Relaxed point defects in YTaO4 (P2/c)

Each is one defect in a periodic cell, named by the atoms that it adds and removes. Nearby atoms may have rearranged, and its site needn't be the most stable one. Unless it was free, the lattice is the bulk crystal's, which may come from another functional.

Ga in place of one Ta atom (GaO48Ta11Y12, charge -1, atomic moments summing to 0.8 μB), loosely relaxed in r2SCAN:
72
Lattice="5.7118 -5.4594 -5.2723 5.7118 5.4594 -5.2723 3.9223 0 10.5422" pbc="T T T"
O 9.908 -0.45 -8.429
Y 10.942 -1.294 -6.573
Ta 8.424 1.665 -6.588
O 9.608 0.455 -5.797
O 6.985 -3.101 -5.41
O 7.084 2.384 -5.311
O 9.392 -2.409 -5.213
O 6.916 -0.434 -4.777
O 12.038 -0.464 -4.74
Ga 8.115 -1.637 -3.958
Y 5.569 1.254 -3.962
Ta 8.121 3.789 -3.953
Y 5.616 -4.149 -3.937
Y 10.675 1.258 -3.947
O 4.204 -0.464 -3.165
O 9.324 -0.44 -3.132
O 6.852 -2.41 -2.69
O 6.791 3.069 -2.673
O 4.045 -3.072 -2.591
O 4.043 2.396 -2.599
O 9.157 2.381 -2.597
O 9.26 -3.103 -2.491
O 6.64 -5.012 -2.095
O 6.633 0.455 -2.108
O 11.758 0.455 -2.108
Ta 7.832 -3.764 -1.335
Y 5.301 -1.295 -1.334
Y 10.355 -1.306 -1.335
Ta 2.697 1.696 -1.299
Ta 7.816 1.667 -1.319
O 3.889 0.447 -0.538
O 8.997 0.45 -0.52
O 14.128 0.462 -0.508
O 6.486 -3.063 -0.034
O 3.738 -2.389 0.038
O 6.486 2.387 -0.042
O 11.597 2.374 -0.02
O 8.857 3.068 0.031
O 8.851 -2.387 0.066
O 1.23 -0.457 0.526
O 11.456 -0.462 0.518
O 6.335 -0.449 0.523
Ta 7.508 -1.664 1.332
Ta 12.655 -1.664 1.305
Y 4.913 1.31 1.303
Y 10.081 1.261 1.317
Ta 7.533 3.796 1.316
O 3.588 -0.458 2.114
O 8.71 -0.462 2.118
O 8.713 5.002 2.119
O 6.185 -2.372 2.622
O 11.312 -2.387 2.571
O 6.219 3.09 2.604
O 11.308 3.068 2.605
O 8.542 -3.094 2.67
O 8.567 2.375 2.657
O 6.034 0.462 3.145
O 11.167 0.451 3.151
Ta 7.224 1.663 3.941
Ta 7.227 -3.796 3.967
Y 4.66 -1.26 3.957
Y 9.813 -1.302 3.976
Y 9.794 4.2 3.952
O 8.403 0.455 4.743
O 3.283 0.444 4.767
O 5.91 2.363 5.241
O 8.233 -2.369 5.304
O 8.266 3.088 5.286
O 5.739 -0.458 5.79
Ta 6.92 -1.664 6.593
Y 4.369 1.283 6.591
O 5.455 0.445 8.416

Ga in place of one Ta atom (GaO48Ta11Y12, charge +1, atomic moments summing to 0.9 μB), loosely relaxed in r2SCAN:
72
Lattice="5.7118 -5.4594 -5.2723 5.7118 5.4594 -5.2723 3.9223 0 10.5422" pbc="T T T"
O 9.867 -0.452 -8.432
Y 10.943 -1.291 -6.575
Ta 8.384 1.657 -6.607
O 9.559 0.443 -5.792
O 7.06 -2.915 -5.352
O 7.065 2.362 -5.32
O 9.515 -2.511 -5.239
O 11.997 -0.468 -4.732
Y 5.541 -4.185 -3.965
Y 10.673 1.325 -4.005
Ta 8.135 3.83 -3.981
Ga 8.215 -2.172 -3.924
Y 5.489 1.383 -3.922
O 8.991 -0.497 -3.293
O 7.954 0.464 -3.289
O 4.227 -0.482 -3.245
O 6.796 -2.43 -2.704
O 6.806 3.062 -2.718
O 4.018 -3.089 -2.625
O 9.234 -3.123 -2.563
O 4.014 2.396 -2.612
O 9.245 2.531 -2.571
O 6.614 -5.038 -2.124
O 11.657 0.444 -2.143
O 6.359 0.576 -1.932
Y 5.241 -1.336 -1.375
Ta 7.877 1.716 -1.376
Ta 7.81 -3.826 -1.342
Y 10.382 -1.346 -1.307
Ta 2.706 1.68 -1.324
O 3.834 0.39 -0.577
O 8.986 0.409 -0.645
O 14.071 0.423 -0.539
O 6.478 -3.113 -0.055
O 6.525 2.394 -0.06
O 11.596 2.356 -0.052
O 3.723 -2.404 0.018
O 8.846 -2.43 0.019
O 8.863 3.017 0.014
O 6.302 -0.512 0.49
O 11.414 -0.46 0.505
O 1.213 -0.434 0.501
Y 5.005 1.24 1.242
Ta 7.497 -1.702 1.272
Ta 12.618 -1.659 1.293
Y 10.059 1.264 1.29
Ta 7.5 3.774 1.295
O 8.697 -0.471 2.036
O 3.586 -0.397 2.074
O 8.694 4.988 2.085
O 11.286 -2.409 2.536
O 6.196 -2.413 2.571
O 11.288 3.035 2.567
O 6.207 3.072 2.598
O 8.55 -3.089 2.661
O 8.557 2.367 2.651
O 6.097 0.425 3.124
O 11.101 0.392 3.245
Y 9.696 -1.371 3.817
Ta 7.178 -3.833 3.924
Y 4.668 -1.26 3.918
Ta 7.258 1.632 3.936
Y 9.776 4.182 3.926
O 3.268 0.409 4.736
O 8.509 0.452 4.736
O 5.899 2.381 5.19
O 8.233 -2.4 5.252
O 8.264 3.059 5.318
O 5.753 -0.458 5.779
Ta 6.922 -1.694 6.555
Y 4.365 1.25 6.563
O 5.404 0.476 8.444

Ru in place of one Ta atom (O48RuTa11Y12, charge -3), loosely relaxed in r2SCAN:
72
Lattice="5.7118 -5.4594 -5.2723 5.7118 5.4594 -5.2723 3.9223 0 10.5422" pbc="T T T"
O 9.938 -0.472 -8.494
Y 10.986 -1.266 -6.654
Ta 8.406 1.655 -6.593
O 9.657 0.483 -5.875
O 9.475 -2.325 -5.53
O 7.003 -3.124 -5.441
O 7.06 2.422 -5.337
O 6.921 -0.471 -4.795
O 12.038 -0.498 -4.768
Ru 8.12 -1.963 -3.954
Y 5.677 1.118 -3.992
Ta 8.12 3.792 -3.954
Y 5.667 -4.083 -3.934
Y 10.562 1.119 -3.917
O 4.201 -0.497 -3.14
O 9.318 -0.469 -3.113
O 4.029 2.306 -2.789
O 6.807 3.048 -2.687
O 4.006 -3.099 -2.622
O 9.18 2.423 -2.571
O 9.241 -3.121 -2.467
O 6.766 -2.321 -2.376
O 6.664 -5 -2.113
O 11.769 0.477 -2.102
O 6.581 0.484 -2.033
Y 10.282 -1.28 -1.39
Ta 2.757 1.737 -1.367
Ta 7.772 -3.721 -1.272
Y 5.253 -1.266 -1.255
Ta 7.834 1.655 -1.316
O 3.863 0.458 -0.523
O 8.982 0.456 -0.469
O 14.174 0.516 -0.503
O 11.618 2.342 0.035
O 6.524 2.359 -0.013
O 8.87 3.088 0.014
O 3.722 -2.413 0.051
O 8.847 -2.356 0.082
O 6.502 -3.155 0.153
O 11.445 -0.468 0.483
O 1.23 -0.444 0.543
O 6.303 -0.472 0.585
Ta 12.656 -1.669 1.249
Y 10.08 1.251 1.317
Y 4.86 1.377 1.297
Ta 7.533 3.788 1.308
Ta 7.506 -1.668 1.384
O 3.587 -0.443 2.093
O 8.715 4.992 2.121
O 8.719 -0.469 2.15
O 11.316 -2.356 2.552
O 8.545 2.344 2.599
O 6.209 3.118 2.603
O 11.293 3.086 2.618
O 8.543 -3.123 2.657
O 6.241 -2.284 2.764
O 5.988 0.516 3.137
O 11.18 0.456 3.104
Ta 7.22 1.681 3.925
Ta 7.231 -3.778 3.98
Y 9.882 -1.282 4.023
Y 4.635 -1.212 3.953
Y 9.817 4.246 3.952
O 8.393 0.477 4.735
O 3.277 0.468 4.784
O 8.209 3.178 5.139
O 8.242 -2.34 5.302
O 5.91 2.334 5.251
O 5.736 -0.468 5.785
Ta 6.918 -1.671 6.598
Y 4.368 1.293 6.588
O 5.461 0.468 8.393

Ru in place of one Ta atom (O48RuTa11Y12, charge -1, atomic moments summing to 1.9 μB), relaxed in r2SCAN:
72
Lattice="5.7118 -5.4594 -5.2723 5.7118 5.4594 -5.2723 3.9223 0 10.5422" pbc="T T T"
O 9.907 -0.454 -8.451
Y 10.973 -1.272 -6.608
Ta 8.415 1.663 -6.592
O 9.633 0.475 -5.83
O 7.084 -3.104 -5.299
O 9.477 -2.347 -5.312
O 7.079 2.388 -5.315
O 6.917 -0.474 -4.754
O 12.059 -0.46 -4.758
Ru 8.12 -1.752 -3.954
Y 5.597 1.232 -3.957
Y 10.642 1.231 -3.952
Ta 8.12 3.792 -3.954
Y 5.583 -4.156 -3.945
O 4.182 -0.46 -3.151
O 9.324 -0.475 -3.155
O 6.797 3.07 -2.673
O 4.026 -3.077 -2.608
O 9.157 -3.103 -2.61
O 6.763 -2.35 -2.598
O 4.049 2.379 -2.634
O 9.162 2.389 -2.593
O 6.638 -4.994 -2.117
O 6.606 0.475 -2.078
O 11.753 0.452 -2.115
Y 10.337 -1.284 -1.36
Ta 7.806 -3.759 -1.323
Y 5.268 -1.272 -1.302
Ta 2.723 1.7 -1.314
Ta 7.825 1.664 -1.318
O 3.889 0.465 -0.518
O 9 0.454 -0.509
O 14.132 0.466 -0.522
O 6.48 -3.081 -0.002
O 3.731 -2.388 0.036
O 8.848 -2.374 0.038
O 6.503 2.381 -0.027
O 11.606 2.371 -0.023
O 8.86 3.081 0.03
O 1.219 -0.461 0.532
O 6.335 -0.454 0.542
O 11.449 -0.466 0.505
Ta 7.518 -1.668 1.337
Ta 12.644 -1.668 1.297
Y 4.944 1.303 1.309
Y 10.081 1.264 1.317
Ta 7.525 3.79 1.315
O 3.599 -0.461 2.105
O 8.714 -0.466 2.128
O 8.717 4.998 2.11
O 6.197 -2.367 2.634
O 11.315 -2.375 2.595
O 6.198 3.079 2.601
O 11.302 3.079 2.602
O 8.549 -3.097 2.662
O 8.558 2.372 2.657
O 11.162 0.454 3.143
O 6.03 0.466 3.156
Ta 7.222 -3.795 3.955
Y 4.66 -1.264 3.952
Y 9.827 -1.284 3.993
Ta 7.229 1.664 3.951
Y 9.792 4.196 3.954
O 3.297 0.477 4.738
O 8.409 0.453 4.748
O 5.902 2.361 5.245
O 8.253 -2.379 5.305
O 8.253 3.094 5.27
O 5.735 -0.461 5.796
Ta 6.926 -1.669 6.592
Y 4.369 1.279 6.589
O 5.441 0.477 8.44

Ru in place of one Ta atom (O48RuTa11Y12, charge -2, atomic moments summing to 1 μB), relaxed in r2SCAN:
72
Lattice="5.7118 -5.4594 -5.2723 5.7118 5.4594 -5.2723 3.9223 0 10.5422" pbc="T T T"
O 9.92 -0.468 -8.47
Y 10.965 -1.29 -6.616
Ta 8.403 1.651 -6.581
O 9.647 0.469 -5.851
O 9.487 -2.391 -5.356
O 7.057 -3.099 -5.341
O 7.064 2.432 -5.333
O 12.052 -0.481 -4.761
O 6.934 -0.381 -4.797
Ru 8.12 -1.77 -3.954
Y 5.63 1.196 -3.976
Ta 8.12 3.795 -3.954
Y 5.609 -4.139 -3.932
Y 10.61 1.196 -3.933
O 4.189 -0.481 -3.148
O 9.307 -0.381 -3.113
O 4.043 2.357 -2.676
O 6.8 3.054 -2.683
O 4.008 -3.096 -2.607
O 9.185 -3.098 -2.567
O 6.753 -2.393 -2.555
O 9.176 2.432 -2.575
O 6.649 -5.018 -2.106
O 6.592 0.469 -2.058
O 11.767 0.461 -2.109
Y 10.296 -1.269 -1.4
Ta 7.794 -3.751 -1.312
Y 5.275 -1.289 -1.294
Ta 2.735 1.709 -1.325
Ta 7.837 1.651 -1.329
O 3.877 0.442 -0.528
O 8.989 0.455 -0.478
O 14.151 0.486 -0.516
O 6.486 -3.103 0.039
O 3.729 -2.404 0.046
O 8.845 -2.366 0.043
O 6.521 2.362 -0.028
O 11.611 2.355 0.001
O 8.864 3.083 0.019
O 11.442 -0.477 0.489
O 1.222 -0.444 0.543
O 6.322 -0.467 0.56
Ta 12.64 -1.67 1.28
Y 4.918 1.321 1.296
Y 10.081 1.256 1.317
Ta 7.53 3.782 1.311
Ta 7.522 -1.669 1.354
O 8.722 -0.476 2.144
O 3.595 -0.444 2.094
O 8.719 4.988 2.108
O 8.541 -3.12 2.644
O 11.317 -2.366 2.59
O 8.552 2.356 2.633
O 6.2 3.094 2.603
O 11.298 3.082 2.614
O 6.216 -2.337 2.682
O 6.011 0.486 3.15
O 11.173 0.455 3.111
Y 4.651 -1.245 3.949
Ta 7.222 1.672 3.943
Ta 7.229 -3.787 3.963
Y 9.868 -1.27 4.033
Y 9.801 4.215 3.957
O 3.3 0.476 4.747
O 8.395 0.461 4.742
O 8.234 3.124 5.222
O 8.25 -2.364 5.302
O 5.911 2.336 5.264
O 5.732 -0.472 5.798
Ta 6.921 -1.677 6.596
Y 4.369 1.281 6.589
O 5.438 0.477 8.431

Ru in place of one Ta atom (O96RuTa23Y24, charge +1, atomic moments summing to 1.8 μB), relaxed in r2SCAN:
144
Lattice="-6.3083 0 10.5438 -4.5188 10.9189 -5.2707 -4.5188 -10.9189 -5.2707" pbc="T T T"
O -7.936 3.101 -8.005
O -7.955 -2.382 -7.938
O -8.114 0.481 -7.394
Ta -6.917 -3.797 -6.582
Y -9.484 -1.27 -6.589
Ta -6.913 1.658 -6.584
O -5.707 -4.998 -5.783
O -10.855 0.464 -5.787
O -5.736 0.455 -5.797
O -5.74 5.903 -5.823
O -8.252 -3.069 -5.306
O -8.263 2.409 -5.347
O -5.88 -7.844 -5.229
O -5.889 -2.381 -5.225
O -5.888 3.069 -5.243
O -5.897 8.524 -5.24
O -8.403 -0.436 -4.757
O -8.408 5.02 -4.753
Y -4.688 -9.656 -3.963
Ta -7.219 -7.118 -3.952
Y -9.783 -4.178 -3.952
Ta -7.23 -1.656 -3.953
Y -9.783 1.289 -3.952
Ta -7.223 3.803 -3.965
Y -4.666 6.738 -3.957
Y -4.686 -4.143 -3.927
Y -4.664 1.277 -3.946
O -6.029 -5.901 -3.164
O -6.044 -0.445 -3.159
O -6.037 5.01 -3.168
O -6.043 10.468 -3.157
O -11.164 -0.436 -3.147
O -8.56 -2.378 -2.671
O -3.442 -2.377 -2.665
O -8.559 3.086 -2.689
O -3.441 3.073 -2.673
O -6.171 -8.514 -2.585
O -11.314 -3.069 -2.598
O -6.194 -3.062 -2.594
O -11.304 2.409 -2.557
O -6.198 2.394 -2.605
O -6.188 7.849 -2.6
O -8.709 -5.001 -2.112
O -3.614 -4.992 -2.117
O -8.71 0.463 -2.117
O -3.592 0.458 -2.114
O -8.704 5.919 -2.114
O -3.578 5.913 -2.115
Ta -7.518 -9.242 -1.312
Y -4.987 -6.7 -1.306
Ta -7.533 -3.785 -1.314
Ta -2.416 -3.791 -1.321
Y -10.083 -1.27 -1.315
Y -4.972 -1.265 -1.313
Ta -12.654 1.658 -1.32
Ta -7.53 1.676 -1.321
Ta -2.411 1.669 -1.316
Y -10.061 4.219 -1.328
Y -4.966 4.19 -1.319
Ta -7.515 7.134 -1.319
O -11.469 -5.005 -0.518
O -6.343 -5 -0.52
O -11.452 0.482 -0.51
O -6.345 0.468 -0.521
O -1.227 0.451 -0.523
O -6.339 5.918 -0.522
O -8.85 -8.525 -0.029
O -8.86 -3.07 -0.033
O -3.744 -3.066 -0.037
O -11.611 -2.382 0.033
O -6.495 -2.378 0.04
O -8.876 2.405 -0.049
O -3.735 2.396 -0.034
O -6.501 3.085 0.036
O -8.854 7.857 -0.04
O -6.487 8.541 0.038
O -6.489 -7.832 0.056
O -11.631 3.102 0.101
O -9.011 -5.908 0.535
O -14.121 -0.453 0.519
O -9.005 -0.45 0.524
O -3.89 -0.443 0.521
O -9.019 5.018 0.531
O -3.88 5.013 0.519
Ta -7.825 -7.116 1.332
Y -10.382 -4.181 1.324
Y -5.264 -4.167 1.319
Ta -12.937 -1.663 1.32
Ta -7.818 -1.662 1.326
Ta -2.71 -1.662 1.312
Y -10.36 1.263 1.33
Y -5.264 1.286 1.319
Ru -12.938 3.726 1.319
Ta -7.828 3.801 1.319
Y -10.362 6.776 1.294
Ta -7.817 9.263 1.32
O -11.753 -5.914 2.121
O -6.64 -5.899 2.119
O -11.753 -0.453 2.121
O -6.639 -0.443 2.117
O -11.87 4.96 2.095
O -6.649 5.014 2.118
O -9.159 -7.85 2.609
O -9.151 -2.395 2.607
O -4.034 -2.378 2.598
O -11.924 2.386 2.641
O -9.168 3.075 2.596
O -4.028 3.085 2.601
O -9.159 8.538 2.592
O -11.901 -3.074 2.677
O -6.784 -3.066 2.674
O -6.794 2.396 2.671
O -9.341 5.921 3.15
O -9.313 -10.464 3.164
O -9.307 -5.016 3.19
O -9.303 0.451 3.161
O -4.183 0.467 3.159
Y -10.689 -6.746 3.937
Ta -8.131 7.122 3.949
Ta -8.113 -3.791 3.959
Y -10.674 -1.287 3.953
Y -5.557 -1.265 3.951
Ta -8.118 1.669 3.954
Y -10.668 4.173 3.973
Y -5.563 4.19 3.956
Y -10.682 9.631 3.958
O -6.914 -4.992 4.754
O -6.937 0.458 4.751
O -9.456 2.394 5.231
O -9.455 7.844 5.234
O -9.433 -8.533 5.269
O -9.447 -3.093 5.252
O -7.086 -2.377 5.303
O -7.088 3.073 5.31
O -9.487 -5.958 5.815
O -9.603 -0.458 5.789
O -4.485 -0.445 5.797
O -9.603 5.005 5.789
Ta -8.418 -1.663 6.591
Y -5.864 1.278 6.583
Ta -8.418 3.792 6.59
O -7.233 -0.458 7.391
O -7.39 -3.094 7.929
O -7.381 2.393 7.95

Ru in place of one Ta atom (O96RuTa23Y24, charge +3), relaxed in r2SCAN:
144
Lattice="-6.3083 0 10.5438 -4.5188 10.9189 -5.2707 -4.5188 -10.9189 -5.2707" pbc="T T T"
O -7.928 3.156 -8.025
O -7.954 -2.383 -7.937
O -8.134 0.488 -7.413
Ta -6.926 -3.8 -6.583
Y -9.494 -1.284 -6.587
Ta -6.927 1.616 -6.57
O -5.726 5.88 -5.868
O -5.706 -5.002 -5.782
O -5.739 0.437 -5.795
O -10.86 0.456 -5.783
O -8.269 2.409 -5.372
O -8.255 -3.069 -5.306
O -5.891 3.06 -5.285
O -5.853 -7.87 -5.217
O -5.892 -2.388 -5.218
O -5.896 8.498 -5.241
O -8.391 -0.424 -4.775
O -8.396 5.026 -4.765
Y -4.742 -9.703 -3.972
Ta -7.219 -7.128 -3.953
Y -9.782 -4.187 -3.952
Ta -7.238 -1.654 -3.953
Y -9.782 1.286 -3.953
Ta -7.214 3.799 -3.985
Y -4.667 6.738 -3.96
Y -4.729 -4.113 -3.915
Y -4.664 1.26 -3.938
O -6.022 -5.904 -3.174
O -6.044 -0.448 -3.163
O -6.026 5.004 -3.19
O -6.053 10.453 -3.159
O -11.174 -0.424 -3.128
O -8.562 -2.384 -2.673
O -3.435 -2.384 -2.657
O -8.554 3.082 -2.714
O -3.441 3.052 -2.68
O -6.162 -8.511 -2.567
O -11.309 -3.069 -2.598
O -6.199 -3.056 -2.581
O -6.196 2.392 -2.62
O -6.182 7.843 -2.602
O -11.295 2.408 -2.534
O -3.592 -5.011 -2.155
O -8.708 -5.011 -2.109
O -3.591 0.442 -2.12
O -8.704 0.456 -2.121
O -8.694 5.916 -2.117
O -3.58 5.906 -2.117
Ta -7.523 -9.246 -1.301
Y -5.025 -6.688 -1.287
Ta -7.545 -3.786 -1.311
Ta -2.42 -3.796 -1.33
Y -10.07 -1.283 -1.316
Y -4.979 -1.271 -1.312
Ta -12.635 1.618 -1.334
Ta -2.419 1.65 -1.321
Ta -7.523 1.673 -1.331
Y -10.021 4.231 -1.345
Y -4.968 4.188 -1.325
Ta -7.502 7.133 -1.322
O -11.466 -5.012 -0.516
O -6.351 -5.003 -0.516
O -1.234 0.424 -0.538
O -11.429 0.489 -0.49
O -6.343 0.467 -0.525
O -6.337 5.908 -0.525
O -8.884 2.408 -0.066
O -8.847 7.864 -0.052
O -8.85 -8.527 -0.013
O -8.864 -3.076 -0.031
O -3.748 -3.076 -0.046
O -11.611 -2.383 0.033
O -3.718 2.387 -0.033
O -6.505 3.079 0.034
O -6.484 8.535 0.04
O -6.492 -7.837 0.08
O -6.492 -2.39 0.05
O -11.643 3.157 0.112
O -14.119 -0.458 0.513
O -8.993 -0.466 0.526
O -3.889 -0.45 0.518
O -9.024 5.015 0.541
O -3.874 5.004 0.516
O -9.019 -5.914 0.555
Y -10.379 -4.181 1.326
Y -5.263 -4.169 1.319
Ta -12.936 -1.673 1.32
Ta -7.806 -1.678 1.333
Ta -2.721 -1.678 1.305
Y -10.304 1.215 1.34
Y -5.264 1.274 1.319
Ru -12.939 3.676 1.319
Ta -7.827 3.791 1.32
Y -10.317 6.806 1.282
Ta -7.808 9.265 1.321
Ta -7.832 -7.119 1.351
O -11.875 4.877 2.04
O -11.765 -5.913 2.111
O -6.65 -5.893 2.133
O -11.753 -0.458 2.128
O -6.638 -0.45 2.12
O -6.654 5.004 2.122
O -9.15 -2.421 2.608
O -4.035 -2.39 2.588
O -11.998 2.338 2.555
O -9.192 3.049 2.585
O -4.022 3.079 2.604
O -9.154 8.532 2.586
O -9.154 -7.857 2.652
O -11.902 -3.081 2.68
O -6.78 -3.075 2.684
O -6.808 2.387 2.671
O -9.34 5.918 3.149
O -9.307 -10.479 3.164
O -9.32 -5.038 3.234
O -9.293 0.424 3.178
O -4.184 0.467 3.162
Y -10.741 -6.743 3.889
Ta -8.107 -3.796 3.967
Y -10.672 -1.317 3.953
Y -5.548 -1.27 3.951
Ta -8.107 1.651 3.959
Y -10.613 4.175 4.021
Y -5.559 4.188 3.962
Ta -8.12 7.119 3.95
Y -10.681 9.603 3.959
O -6.934 -5.011 4.793
O -6.935 0.442 4.759
O -9.458 2.394 5.226
O -9.451 7.838 5.232
O -9.447 -3.128 5.269
O -7.092 -2.384 5.294
O -7.086 3.052 5.317
O -9.358 -8.581 5.357
O -9.605 -0.475 5.787
O -4.483 -0.448 5.801
O -9.589 5.006 5.799
O -9.478 -6.037 5.867
Ta -8.417 -1.675 6.591
Y -5.863 1.26 6.576
Ta -8.418 3.766 6.591
O -7.23 -0.475 7.396
O -7.389 -3.129 7.913
O -7.377 2.394 7.956

Ru in place of one Ta atom (O96RuTa23Y24, atomic moments summing to 2.8 μB), relaxed in r2SCAN:
144
Lattice="-6.3083 0 10.5438 -4.5188 10.9189 -5.2707 -4.5188 -10.9189 -5.2707" pbc="T T T"
O -7.957 -2.387 -7.936
O -7.965 3.134 -7.877
O -8.127 0.467 -7.383
Ta -6.916 -3.8 -6.583
Y -9.487 -1.279 -6.587
Ta -6.947 1.685 -6.594
O -5.719 -5.004 -5.784
O -10.862 0.455 -5.789
O -5.739 0.476 -5.814
O -5.743 5.915 -5.798
O -8.253 -3.079 -5.306
O -8.267 2.386 -5.293
O -5.887 -7.844 -5.229
O -5.889 -2.382 -5.237
O -5.898 3.081 -5.248
O -5.893 8.536 -5.233
O -8.407 -0.457 -4.754
O -8.408 5.017 -4.741
Ta -7.223 -7.122 -3.951
Y -9.783 -4.182 -3.952
Ta -7.222 -1.666 -3.956
Y -9.783 1.274 -3.952
Y -4.67 1.279 -3.961
Ta -7.226 3.798 -3.955
Y -4.667 6.735 -3.953
Y -4.679 -9.642 -3.946
Y -4.654 -4.188 -3.938
O -6.046 -5.905 -3.156
O -6.04 -0.451 -3.163
O -6.036 5.006 -3.158
O -6.043 10.467 -3.151
O -11.16 -0.456 -3.149
O -8.558 -2.383 -2.674
O -3.439 -2.373 -2.668
O -8.552 3.079 -2.672
O -3.44 3.076 -2.674
O -6.193 -8.528 -2.594
O -11.314 -3.079 -2.598
O -6.189 -3.071 -2.601
O -11.3 2.386 -2.611
O -6.189 2.388 -2.603
O -6.191 7.847 -2.598
O -8.71 -5.002 -2.112
O -3.62 -4.976 -2.096
O -8.704 0.455 -2.115
O -3.591 0.46 -2.119
O -8.7 5.924 -2.121
O -3.581 5.911 -2.114
Ta -7.525 -9.249 -1.313
Y -4.973 -6.715 -1.307
Ta -7.526 -3.787 -1.319
Ta -2.411 -3.788 -1.317
Y -10.08 -1.279 -1.317
Y -4.965 -1.268 -1.318
Ta -12.62 1.685 -1.309
Ta -7.523 1.67 -1.321
Ta -2.408 1.669 -1.318
Y -10.075 4.203 -1.327
Y -4.964 4.185 -1.319
Ta -7.522 7.132 -1.315
O -11.466 -5.008 -0.519
O -6.347 -4.994 -0.513
O -11.439 0.469 -0.521
O -6.337 0.461 -0.522
O -1.227 0.457 -0.516
O -6.338 5.917 -0.522
O -8.859 -8.531 -0.031
O -6.496 -7.84 0.039
O -8.857 -3.072 -0.035
O -3.74 -3.062 -0.031
O -11.61 -2.386 0.031
O -6.492 -2.375 0.034
O -8.854 2.39 -0.04
O -3.738 2.391 -0.037
O -11.602 3.134 -0.027
O -6.49 3.08 0.037
O -8.859 7.847 -0.033
O -6.49 8.536 0.041
O -9.012 -5.913 0.525
O -14.128 -0.464 0.533
O -9.004 -0.452 0.518
O -3.889 -0.445 0.522
O -9.002 5.013 0.522
O -3.887 5.009 0.52
Ta -7.822 -7.121 1.322
Y -10.381 -4.184 1.32
Y -5.264 -4.168 1.319
Ta -12.937 -1.671 1.32
Ta -7.82 -1.661 1.32
Ta -2.708 -1.66 1.318
Y -10.368 1.277 1.314
Y -5.265 1.283 1.319
Ru -12.937 3.691 1.32
Ta -7.825 3.796 1.317
Y -10.394 6.731 1.305
Ta -7.826 9.252 1.323
O -11.752 -5.913 2.123
O -6.641 -5.902 2.108
O -11.746 -0.463 2.107
O -6.64 -0.445 2.116
O -11.812 4.945 2.109
O -6.643 5.009 2.118
O -9.15 -7.838 2.615
O -9.155 -2.383 2.6
O -4.037 -2.375 2.604
O -11.929 2.356 2.614
O -9.161 3.075 2.595
O -4.039 3.08 2.6
O -9.159 8.536 2.603
O -11.901 -3.079 2.676
O -6.788 -3.062 2.669
O -6.791 2.391 2.674
O -9.309 -10.443 3.181
O -9.305 -5.004 3.165
O -9.302 0.456 3.153
O -4.191 0.461 3.159
O -9.329 5.914 3.151
Y -10.692 4.179 3.948
Y -10.664 -6.74 3.962
Ta -8.118 -3.788 3.955
Y -10.68 -1.272 3.95
Y -5.564 -1.268 3.956
Ta -8.121 1.669 3.955
Y -5.566 4.185 3.955
Ta -8.132 7.119 3.95
Y -10.676 9.647 3.96
O -6.909 -4.976 4.733
O -6.938 0.46 4.756
O -9.449 -3.083 5.246
O -9.455 2.388 5.232
O -9.455 7.84 5.235
O -9.426 -8.563 5.297
O -7.09 -2.373 5.306
O -7.089 3.076 5.311
O -9.543 -5.974 5.801
O -9.603 -0.453 5.787
O -4.489 -0.451 5.8
O -9.603 5.006 5.788
Ta -8.418 -1.659 6.591
Y -5.859 1.279 6.599
Ta -8.418 3.799 6.591
O -7.234 -0.453 7.394
O -7.388 -3.083 7.936
O -7.383 2.388 7.948
